Relaxed structures from a DFT study of the L10 TiAl(101) / 7 atomic planes of Ta-terminated rock-salt TaN(111) / L10 TiAl(101) junction

They can include metastable forms and reference structures, such as a clean host or a free molecule. Learned potentials proposed many of the starting structures, and made any amorphous part.

The stack (Al80N39Ta52Ti80), relaxed in r2SCAN under constraints:
251
Lattice="11.2349 0 0 -5.6174 9.8239 0 0 0 44" pbc="T T F"
Al 1.404 0.618 6.5
Al 4.213 0.618 6.5
Al 7.022 0.618 6.5
Al 9.831 0.618 6.5
Ti 0 3.074 6.5
Ti 2.809 3.074 6.5
Ti 5.617 3.074 6.5
Ti 8.426 3.074 6.5
Al -1.404 5.53 6.5
Al 1.404 5.53 6.5
Al 4.213 5.53 6.5
Al 7.022 5.53 6.5
Ti -2.809 7.986 6.5
Ti 0 7.986 6.5
Ti 2.809 7.986 6.5
Ti 5.617 7.986 6.5
Ti 0 1.477 8.815
Ti 2.809 1.477 8.815
Ti 5.617 1.477 8.815
Ti 8.426 1.477 8.815
Al -1.404 3.933 8.815
Al 1.404 3.933 8.815
Al 4.213 3.933 8.815
Al 7.022 3.933 8.815
Ti -2.809 6.389 8.815
Ti 0 6.389 8.815
Ti 2.809 6.389 8.815
Ti 5.617 6.389 8.815
Al -4.213 8.845 8.815
Al -1.404 8.845 8.815
Al 1.404 8.845 8.815
Al 4.213 8.845 8.815
Al 1.404 2.343 11.128
Al 7.025 2.345 11.146
Al 9.827 2.334 11.136
Al 4.222 2.352 11.143
Ti 0.005 4.779 11.121
Ti 2.799 4.796 11.129
Ti 5.612 4.802 11.134
Ti 8.436 4.802 11.129
Al -1.395 7.249 11.112
Al 7.003 7.25 11.1
Al 1.392 7.25 11.146
Al 4.186 7.25 11.13
Ti -2.807 9.715 11.096
Ti -0.007 9.699 11.124
Ti 2.794 9.704 11.142
Ti 5.608 9.711 11.124
Ti -2.828 8.136 13.337
Al 9.814 0.712 13.443
Al 1.365 0.755 13.405
Al 4.186 0.81 13.444
Al 7.024 0.763 13.444
Ti 0.003 3.186 13.446
Al 4.204 5.644 13.447
Al -1.379 5.681 13.428
Al 7.059 5.658 13.411
Ti 5.569 8.07 13.417
Ti 2.792 3.244 13.457
Ti 8.468 3.205 13.463
Ti 5.655 3.254 13.493
Al 1.381 5.671 13.463
Ti 2.758 8.111 13.5
Ti -0.039 8.189 13.467
Al -4.363 8.957 15.534
Ti -2.752 6.752 15.597
Ti 5.738 6.287 15.732
Ti 0.018 6.645 15.724
Al -1.58 9.167 15.743
Ti -0.133 1.483 15.812
Ti 8.467 1.524 15.812
Ti 2.593 1.648 15.75
Ti 5.664 1.582 15.759
Al 4.281 3.91 15.822
Al 7.295 4.055 15.846
Al -1.324 4.159 15.81
Ti 2.855 6.346 15.788
Al 1.353 4.042 15.866
Al 4.188 8.707 15.867
Al 1.368 8.95 15.893
Ta -3.596 9.199 18.028
Ta 4.045 1.538 18.076
Ta 3.079 4.619 18.125
Ta 0.092 5.23 18.076
Ta -2.99 5.917 18.103
Ta -0.705 8.293 18.117
Ta 10.028 0.161 18.228
Ta 7.001 0.804 18.154
Ta 1.022 2.343 18.203
Ta 9.167 2.998 18.197
Ta 6.027 3.881 18.206
Ta 5.134 6.982 18.226
Ta 2.229 7.636 18.192
N 5.877 8.676 19.218
N 7.344 2.522 19.334
N 0.44 6.954 19.316
N -2.51 7.712 19.327
N 4.302 3.223 19.396
N -1.629 4.931 19.441
N 6.585 5.739 19.437
N 5.287 0.348 19.457
N 2.284 1.14 19.453
N -0.745 1.761 19.523
N 1.455 4.173 19.498
N 3.454 6.324 19.476
N 2.688 9.461 19.489
Ta -0.34 3.588 20.493
Ta 4.866 5.034 20.504
Ta -2.109 9.532 20.505
Ta 7.835 4.234 20.6
Ta 4.115 8.157 20.586
Ta 0.944 8.735 20.587
Ta 0.592 0.415 20.652
Ta -4.226 7.512 20.719
Ta 8.634 1.431 20.792
Ta 5.695 2.193 20.773
Ta 2.697 2.931 20.835
Ta 1.702 6.014 20.769
Ta -1.174 6.676 20.774
N 6.859 0.715 21.797
N -2.972 6.017 21.835
N 10.042 0.111 21.916
N 3.971 1.448 21.876
N 0.821 2.264 21.888
N 3.207 4.838 21.908
N 0.023 5.21 21.925
N 5.223 6.782 21.88
N 2.41 7.784 21.945
N 9.242 3.265 21.952
N 6.203 4.03 21.997
N -0.74 8.599 21.956
N -3.629 9.332 22.035
Ta 0.535 7.116 22.997
Ta 5.831 8.616 23.04
Ta 7.457 2.535 23.113
Ta 4.405 3.372 23.058
Ta 1.528 4.034 23.064
Ta -2.464 7.855 23.059
Ta 2.287 1.313 23.246
Ta -0.885 1.891 23.245
Ta 6.631 5.813 23.231
Ta 2.639 9.633 23.18
Ta 5.34 0.515 23.328
Ta -1.635 5.013 23.329
Ta 3.572 6.46 23.34
N 0.542 0.586 24.343
N 1.776 5.874 24.334
N 3.975 8.287 24.309
N -0.223 3.723 24.356
N 7.881 4.308 24.395
N 4.86 5.117 24.391
N -1.071 6.825 24.436
N 0.947 8.907 24.379
N -2.056 9.699 24.375
N 5.741 2.335 24.505
N 2.791 3.093 24.516
N -4.113 7.524 24.498
N 8.589 1.371 24.615
Ta 10.055 0.061 25.604
Ta 1.002 2.411 25.64
Ta 9.332 3.065 25.606
Ta -2.797 6.166 25.626
Ta 5.299 7.049 25.635
Ta 2.208 7.704 25.629
Ta 3.937 1.754 25.715
Ta 6.222 4.13 25.729
Ta 0.151 5.428 25.707
Ta -3.771 9.243 25.678
Ta 6.827 0.849 25.805
Ta 3.139 4.818 25.756
Ta -0.814 8.51 25.756
Al 1.861 1.097 27.939
Al 10.276 1.34 27.966
Ti 0.374 3.701 28.044
Al 4.554 5.889 28.022
Al 1.876 6.005 27.966
Al 7.169 5.992 27.985
Al -1.051 6.136 28.009
Ti 5.998 8.524 28.021
Ti 3.363 8.565 28.02
Al 4.81 0.88 28.09
Ti 3.211 3.402 28.108
Ti 8.726 3.759 28.1
Ti 0.637 8.4 28.082
Ti -2.434 8.465 28.074
Ti 5.981 3.295 28.235
Al 7.592 1.09 28.299
Ti 0.473 1.936 30.332
Ti -2.425 6.793 30.34
Ti 3.27 1.858 30.365
Ti 8.897 1.977 30.416
Al -0.973 4.402 30.385
Al 1.85 4.376 30.37
Al 4.61 4.366 30.405
Al 7.407 4.388 30.421
Ti 0.439 6.803 30.375
Ti 5.998 6.842 30.37
Ti 3.227 6.861 30.386
Al -0.955 9.237 30.389
Al -3.793 9.284 30.388
Al 1.866 9.292 30.428
Al 4.652 9.335 30.389
Ti 6.059 1.911 30.495
Ti 0.439 0.343 32.691
Ti 3.24 0.348 32.709
Ti 6.04 0.332 32.737
Ti 8.86 0.336 32.709
Al -0.954 2.797 32.703
Al 1.841 2.797 32.686
Al 4.628 2.798 32.72
Al 7.464 2.797 32.733
Ti -2.38 5.245 32.698
Ti 6.031 5.245 32.704
Ti 0.434 5.251 32.703
Ti 3.227 5.268 32.712
Al -3.792 7.702 32.686
Al -0.989 7.694 32.689
Al 1.828 7.704 32.704
Al 4.64 7.713 32.697
Al 1.831 1.202 35.018
Al 4.64 1.202 35.018
Al 7.449 1.202 35.018
Al 10.257 1.202 35.018
Ti 0.427 3.658 35.018
Ti 3.235 3.658 35.018
Ti 6.044 3.658 35.018
Ti 8.853 3.658 35.018
Al -0.978 6.114 35.018
Al 1.831 6.114 35.018
Al 4.64 6.114 35.018
Al 7.449 6.114 35.018
Ti -2.382 8.57 35.018
Ti 0.427 8.57 35.018
Ti 3.235 8.57 35.018
Ti 6.044 8.57 35.018
Ti 0.427 2.061 37.333
Ti 3.235 2.061 37.333
Ti 6.044 2.061 37.333
Ti 8.853 2.061 37.333
Al -0.978 4.517 37.333
Al 1.831 4.517 37.333
Al 4.64 4.517 37.333
Al 7.449 4.517 37.333
Ti -2.382 6.973 37.333
Ti 0.427 6.973 37.333
Ti 3.235 6.973 37.333
Ti 6.044 6.973 37.333
Al -3.786 9.429 37.333
Al -0.978 9.429 37.333
Al 1.831 9.429 37.333
Al 4.64 9.429 37.333

The stack (Al80N39Ta52Ti80), relaxed in r2SCAN under constraints:
251
Lattice="11.2349 0 0 -5.6174 9.8239 0 0 0 44" pbc="T T F"
Ti 2.504 0.117 6.5
Ti 5.312 0.117 6.5
Ti 8.121 0.117 6.5
Ti 10.93 0.117 6.5
Al 1.099 2.573 6.5
Al 3.908 2.573 6.5
Al 6.717 2.573 6.5
Al 9.525 2.573 6.5
Ti -0.305 5.029 6.5
Ti 2.504 5.029 6.5
Ti 5.312 5.029 6.5
Ti 8.121 5.029 6.5
Al -1.709 7.485 6.5
Al 1.099 7.485 6.5
Al 3.908 7.485 6.5
Al 6.717 7.485 6.5
Al 1.099 0.976 8.815
Al 3.908 0.976 8.815
Al 6.717 0.976 8.815
Al 9.525 0.976 8.815
Ti -0.305 3.432 8.815
Ti 2.504 3.432 8.815
Ti 5.312 3.432 8.815
Ti 8.121 3.432 8.815
Al -1.709 5.888 8.815
Al 1.099 5.888 8.815
Al 3.908 5.888 8.815
Al 6.717 5.888 8.815
Ti -3.114 8.344 8.815
Ti -0.305 8.344 8.815
Ti 2.504 8.344 8.815
Ti 5.312 8.344 8.815
Ti -0.311 1.836 11.114
Ti 2.514 1.837 11.12
Ti 5.31 1.817 11.122
Ti 8.103 1.832 11.123
Al -1.733 4.289 11.124
Al 1.083 4.29 11.107
Al 3.91 4.292 11.123
Al 6.701 4.292 11.142
Ti -3.12 6.748 11.142
Ti -0.307 6.745 11.139
Ti 5.305 6.747 11.125
Ti 2.5 6.751 11.115
Al -4.512 9.205 11.134
Al -1.702 9.194 11.134
Al 1.097 9.201 11.142
Al 3.908 9.213 11.145
Ti 2.564 0.231 13.435
Al 1.13 2.689 13.384
Al 3.92 2.73 13.436
Al 9.498 2.663 13.398
Ti -0.356 5.099 13.432
Ti 2.461 5.188 13.386
Al 6.736 7.618 13.441
Ti 5.314 0.237 13.463
Ti 8.098 0.271 13.481
Ti 10.965 0.268 13.454
Al 6.69 2.703 13.454
Ti 8.087 5.138 13.475
Ti 5.282 5.226 13.453
Al -1.721 7.572 13.463
Al 1.044 7.608 13.453
Al 3.883 7.656 13.455
Ti -0.304 3.251 15.634
Ti 2.442 3.791 15.599
Al 1.334 1.112 15.698
Ti 5.346 3.686 15.721
Al 0.827 5.965 15.728
Al 3.767 6.123 15.738
Al 9.616 0.847 15.825
Ti 8.186 3.35 15.757
Ti -0.422 8.446 15.83
Ti 2.344 8.428 15.781
Ti 5.402 8.381 15.76
Ti -3.066 8.495 15.822
Al 6.726 1.056 15.895
Al 3.987 1.292 15.872
Al -1.783 5.801 15.86
Al 6.743 5.985 15.869
Ta 4.883 5.343 18.044
Ta 0.29 0.867 18.138
Ta 8.62 1.731 18.139
Ta 5.688 2.384 18.088
Ta 2.752 2.996 18.087
Ta -0.396 4.177 18.125
Ta 7.77 4.71 18.145
Ta 3.906 8.484 18.1
Ta 1.859 6.22 18.177
Ta -1.273 7.066 18.195
Ta -4.327 7.702 18.165
Ta 0.926 9.203 18.194
Ta 3.46 0.104 18.275
N -0.786 2.334 19.238
N 1.425 4.312 19.306
N 3.678 6.649 19.265
N 5.308 0.667 19.375
N 2.006 1.498 19.387
N 4.348 3.651 19.42
N 6.451 6.021 19.429
N 7.358 2.9 19.487
N -1.821 5.243 19.492
N 0.45 7.489 19.463
N -2.596 8.098 19.534
N 5.6 8.914 19.475
N 2.598 9.737 19.474
Ta 0.066 5.634 20.507
Ta -3.833 9.536 20.507
Ta 9.965 0.563 20.559
Ta 3.882 1.765 20.61
Ta 9.202 3.383 20.631
Ta 6.11 4.259 20.598
Ta 3.026 5.025 20.585
Ta 2.307 7.792 20.607
Ta -0.869 8.852 20.749
Ta 6.835 1.074 20.85
Ta 0.772 2.747 20.75
Ta -3.151 6.392 20.836
Ta 5.112 7.162 20.797
N 2.687 3.183 21.803
N 0.957 8.966 21.847
N 0.479 0.819 21.926
N 8.619 1.659 21.918
N 5.52 2.494 21.907
N 4.73 5.236 21.933
N -1.254 6.962 21.865
N -4.349 7.902 21.901
N 3.848 8.688 21.873
N 3.311 0.13 22.03
N -0.576 4.171 21.987
N 7.77 4.451 21.962
N 1.633 6.177 21.97
Ta -0.833 2.24 22.987
Ta 6.505 5.976 23.037
Ta 3.532 6.746 22.998
Ta 5.226 0.567 23.084
Ta 1.25 4.285 23.086
Ta 2.115 1.549 23.223
Ta -1.924 5.346 23.228
Ta 5.506 8.879 23.237
Ta 2.414 9.756 23.201
Ta 7.268 2.751 23.275
Ta 4.212 3.602 23.326
Ta 0.313 7.503 23.327
Ta -2.646 8.113 23.25
N 9.875 0.414 24.348
N 2.978 5.04 24.301
N 2.202 7.897 24.342
N 3.993 1.817 24.448
N 9.018 3.401 24.361
N 6.015 4.223 24.359
N -0.068 5.649 24.373
N 5.165 7.116 24.404
N -3.967 9.487 24.414
N 0.694 2.647 24.462
N -1.044 8.827 24.528
N 6.785 0.979 24.597
N -3.298 6.487 24.569
Ta 2.541 3.211 25.56
Ta -0.543 3.935 25.641
Ta 1.656 6.072 25.641
Ta 3.245 0.318 25.746
Ta 0.311 0.93 25.747
Ta 8.614 1.583 25.695
Ta 5.709 2.447 25.697
Ta 7.71 4.653 25.734
Ta 4.71 5.436 25.669
Ta -1.479 6.919 25.656
Ta 3.847 8.428 25.689
Ta 0.776 8.96 25.71
Ta 6.733 7.794 25.79
Al -0.726 2.259 27.939
Al 2.014 2.021 27.962
Al 7.619 2.468 28.009
Ti 3.449 4.641 28.012
Ti 0.804 4.692 28.006
Al 4.875 7.153 27.965
Al 2.167 7.336 27.976
Al 4.668 2.202 28.139
Ti -1.962 4.711 28.054
Ti 6.215 4.757 28.074
Al -3.385 7.015 28.096
Al -0.443 7.174 28.104
Ti -4.963 9.452 28.113
Ti 3.432 9.788 28.078
Ti 6.305 0.062 28.201
Ti -2.059 9.347 28.234
Al 2.081 0.583 30.398
Al 4.87 0.624 30.45
Al 10.546 0.61 30.38
Al 7.738 0.651 30.437
Ti 6.271 3.046 30.381
Ti 9.138 3.043 30.353
Ti 0.686 3.076 30.371
Ti 3.436 3.083 30.4
Al -0.66 5.53 30.381
Al 4.882 5.52 30.393
Al 7.735 5.482 30.379
Al 2.105 5.565 30.371
Ti -2.078 7.95 30.447
Ti 6.336 7.911 30.381
Ti 0.739 8.038 30.402
Ti 3.531 8 30.36
Ti 0.691 1.496 32.712
Ti 3.487 1.477 32.714
Ti 6.312 1.477 32.72
Ti 9.134 1.481 32.712
Al -0.713 3.936 32.692
Al 2.086 3.943 32.701
Al 4.896 3.932 32.7
Al 7.711 3.924 32.69
Ti -2.116 6.386 32.719
Ti 0.691 6.392 32.695
Ti 3.505 6.389 32.692
Ti 6.314 6.389 32.709
Al -3.526 8.845 32.711
Al -0.699 8.847 32.727
Al 2.117 8.848 32.71
Al 4.918 8.845 32.692
Al -0.714 2.337 35.02
Al 2.095 2.337 35.02
Al 4.903 2.337 35.02
Al 7.712 2.337 35.02
Ti -2.118 4.793 35.02
Ti 0.69 4.793 35.02
Ti 3.499 4.793 35.02
Ti 6.308 4.793 35.02
Al -3.523 7.249 35.02
Al -0.714 7.249 35.02
Al 2.095 7.249 35.02
Al 4.903 7.249 35.02
Ti -4.927 9.705 35.02
Ti -2.118 9.705 35.02
Ti 0.69 9.705 35.02
Ti 3.499 9.705 35.02
Al 2.095 0.74 37.334
Al 4.903 0.74 37.334
Al 7.712 0.74 37.334
Al 10.521 0.74 37.334
Ti 0.69 3.196 37.334
Ti 3.499 3.196 37.334
Ti 6.308 3.196 37.334
Ti 9.116 3.196 37.334
Al -0.714 5.652 37.334
Al 2.095 5.652 37.334
Al 4.903 5.652 37.334
Al 7.712 5.652 37.334
Ti -2.118 8.108 37.334
Ti 0.69 8.108 37.334
Ti 3.499 8.108 37.334
Ti 6.308 8.108 37.334

The stack (Al80N39Ta52Ti80), relaxed in r2SCAN under constraints:
251
Lattice="11.2349 0 0 -5.6174 9.8239 0 0 0 44" pbc="T T F"
Al 1.404 0.618 6.5
Al 4.213 0.618 6.5
Al 7.022 0.618 6.5
Al 9.831 0.618 6.5
Ti 0 3.074 6.5
Ti 2.809 3.074 6.5
Ti 5.617 3.074 6.5
Ti 8.426 3.074 6.5
Al -1.404 5.53 6.5
Al 1.404 5.53 6.5
Al 4.213 5.53 6.5
Al 7.022 5.53 6.5
Ti -2.809 7.986 6.5
Ti 0 7.986 6.5
Ti 2.809 7.986 6.5
Ti 5.617 7.986 6.5
Ti 0 1.477 8.815
Ti 2.809 1.477 8.815
Ti 5.617 1.477 8.815
Ti 8.426 1.477 8.815
Al -1.404 3.933 8.815
Al 1.404 3.933 8.815
Al 4.213 3.933 8.815
Al 7.022 3.933 8.815
Ti -2.809 6.389 8.815
Ti 0 6.389 8.815
Ti 2.809 6.389 8.815
Ti 5.617 6.389 8.815
Al -4.213 8.845 8.815
Al -1.404 8.845 8.815
Al 1.404 8.845 8.815
Al 4.213 8.845 8.815
Al 4.215 2.344 11.138
Al 1.417 2.355 11.146
Al 7.025 2.352 11.127
Al 9.844 2.361 11.14
Ti 0 4.809 11.133
Ti 2.825 4.812 11.129
Ti 5.631 4.79 11.124
Ti 8.424 4.801 11.129
Al -1.424 7.258 11.133
Al 1.391 7.258 11.1
Al 4.23 7.258 11.111
Al 7.017 7.259 11.147
Ti -2.817 9.711 11.14
Ti -0.006 9.718 11.122
Ti 2.815 9.724 11.094
Ti 5.617 9.709 11.125
Ti 2.802 8.15 13.333
Al 4.208 0.733 13.443
Al 1.417 0.781 13.446
Al 6.995 0.772 13.401
Al 9.815 0.823 13.44
Ti 5.633 3.206 13.45
Al 1.445 5.673 13.41
Al 4.258 5.698 13.424
Ti -0.035 8.091 13.422
Ti 2.866 3.233 13.476
Ti 0.044 3.265 13.478
Ti 8.421 3.256 13.453
Al -1.401 5.661 13.455
Al 7.014 5.69 13.468
Ti -2.844 8.137 13.502
Ti 5.594 8.202 13.463
Al 1.28 8.982 15.532
Ti 2.885 6.763 15.578
Ti 0.138 6.317 15.75
Ti 5.653 6.673 15.739
Al 4.055 9.18 15.725
Ti 2.862 1.543 15.817
Ti 5.522 1.518 15.793
Ti 0.048 1.606 15.759
Ti 8.233 1.669 15.753
Al -1.338 3.945 15.81
Al 1.695 4.083 15.832
Al 4.316 4.183 15.836
Ti -2.745 6.394 15.791
Al 6.993 4.081 15.872
Al -1.407 8.752 15.858
Al -4.237 8.982 15.894
Ta 2.048 9.224 18.033
Ta 1.391 0.88 18.137
Ta 9.679 1.595 18.087
Ta -2.524 4.687 18.126
Ta 5.733 5.299 18.101
Ta 2.635 6.009 18.092
Ta 4.945 8.36 18.113
Ta 4.417 0.247 18.207
Ta 6.683 2.398 18.188
Ta 3.551 3.06 18.239
Ta 0.386 3.948 18.152
Ta -0.46 7.028 18.242
Ta -3.371 7.68 18.209
N 0.245 8.806 19.179
N 1.673 2.657 19.31
N 3.162 7.717 19.326
N -1.259 3.298 19.408
N 3.96 4.967 19.441
N 0.975 5.715 19.437
N 6.066 7.036 19.357
N -2.902 9.482 19.448
N 10.949 0.375 19.473
N 7.918 1.148 19.457
N 5.015 1.808 19.486
N 7.115 4.168 19.544
N -2.159 6.406 19.504
Ta 5.273 3.65 20.471
Ta -0.78 5.115 20.49
Ta 3.522 9.54 20.475
Ta 3.114 1.524 20.575
Ta 1.374 7.572 20.622
Ta -1.444 8.223 20.597
Ta -4.611 8.786 20.637
Ta 6.217 0.449 20.745
Ta 2.237 4.26 20.698
Ta 0.128 2.207 20.784
Ta 8.416 2.876 20.839
Ta 7.346 6.041 20.765
Ta 4.454 6.63 20.813
N 9.672 1.392 21.828
N 6.537 2.349 21.836
N 2.555 6.129 21.816
N 4.306 0.193 21.859
N 1.46 0.759 21.887
N 0.457 4.144 21.935
N -3.14 7.785 21.946
N 4.891 8.565 21.939
N 3.747 3.128 21.969
N -2.445 4.805 21.962
N 5.797 5.182 21.966
N -0.297 6.91 21.962
N 2.056 9.206 22.036
Ta 1.806 2.704 22.949
Ta 6.211 7.131 22.979
Ta -1.17 3.297 23.071
Ta 4.016 5.029 23.125
Ta 3.249 7.775 23.146
Ta 0.197 8.859 23.083
Ta 7.99 1.249 23.207
Ta 7.15 3.936 23.227
Ta 10.948 0.479 23.278
Ta 4.999 1.75 23.255
Ta 1.079 5.736 23.317
Ta -2.003 6.544 23.328
Ta -2.836 9.454 23.321
N 3.097 1.504 24.328
N 2.304 4.301 24.337
N 0.21 2.241 24.405
N 5.369 3.659 24.383
N -0.724 5.078 24.357
N 7.514 5.881 24.373
N 4.604 6.695 24.435
N 1.378 7.503 24.429
N -4.643 8.938 24.372
N 3.621 9.661 24.43
N -1.433 8.357 24.497
N 6.43 0.582 24.57
N 8.542 2.896 24.583
Ta 3.673 3.236 25.621
Ta 5.847 5.433 25.637
Ta 2.758 6.094 25.597
Ta -3.277 7.793 25.642
Ta 4.555 0.357 25.659
Ta 1.469 0.914 25.683
Ta 9.8 1.578 25.745
Ta 6.773 2.464 25.735
Ta 0.598 3.915 25.682
Ta -0.404 6.903 25.664
Ta 4.977 8.399 25.748
Ta -2.404 4.713 25.756
Ta 2.04 8.993 25.79
Al 6.082 7.08 27.931
Al 3.21 1.997 27.986
Al 0.482 2.185 27.962
Ti 4.555 4.612 28.009
Ti 1.905 4.673 28.039
Al -2.284 6.857 27.969
Al 3.356 7.3 27.977
Al 8.745 2.317 28.102
Ti -0.874 4.58 28.085
Ti 7.29 4.6 28.055
Al 0.725 7.132 28.077
Ti -3.68 9.381 28.057
Ti 4.714 9.713 28.108
Al 5.826 2.145 28.181
Ti -0.923 9.264 28.161
Ti 1.828 9.804 28.272
Ti 7.467 6.292 30.338
Ti 1.827 1.339 30.357
Ti 4.623 1.289 30.409
Ti 10.264 1.424 30.378
Al 0.478 3.82 30.4
Al 3.258 3.769 30.379
Al 6.027 3.801 30.4
Al 8.862 3.854 30.384
Ti -0.904 6.298 30.356
Ti 1.924 6.264 30.392
Ti 4.68 6.252 30.375
Al -2.371 8.686 30.418
Al 0.491 8.71 30.446
Al 3.296 8.748 30.406
Al 6.057 8.723 30.373
Ti 7.45 1.377 30.476
Al 0.45 0.487 32.691
Al 3.247 0.484 32.71
Al 6.063 0.487 32.734
Al 8.897 0.489 32.719
Ti -0.946 2.941 32.714
Ti 1.86 2.942 32.697
Ti 4.673 2.944 32.702
Ti 7.486 2.951 32.731
Al -2.341 5.412 32.686
Al 0.468 5.405 32.696
Al 3.278 5.393 32.701
Al 6.082 5.4 32.694
Ti 4.679 7.839 32.714
Ti -3.764 7.854 32.705
Ti -0.946 7.859 32.713
Ti 1.879 7.864 32.713
Al 0.465 2.088 35.021
Al 3.274 2.088 35.021
Al 6.082 2.088 35.021
Al 8.891 2.088 35.021
Ti -0.939 4.544 35.021
Ti 1.869 4.544 35.021
Ti 4.678 4.544 35.021
Ti 7.487 4.544 35.021
Al -2.344 7 35.021
Al 0.465 7 35.021
Al 3.274 7 35.021
Al 6.082 7 35.021
Ti -3.748 9.456 35.021
Ti -0.939 9.456 35.021
Ti 1.869 9.456 35.021
Ti 4.678 9.456 35.021
Ti 1.869 1.229 37.336
Ti 4.678 1.229 37.336
Ti 7.487 1.229 37.336
Ti 10.296 1.229 37.336
Al 0.465 3.685 37.336
Al 3.274 3.685 37.336
Al 6.082 3.685 37.336
Al 8.891 3.685 37.336
Ti -0.939 6.141 37.336
Ti 1.869 6.141 37.336
Ti 4.678 6.141 37.336
Ti 7.487 6.141 37.336
Al -2.344 8.597 37.336
Al 0.465 8.597 37.336
Al 3.274 8.597 37.336
Al 6.082 8.597 37.336
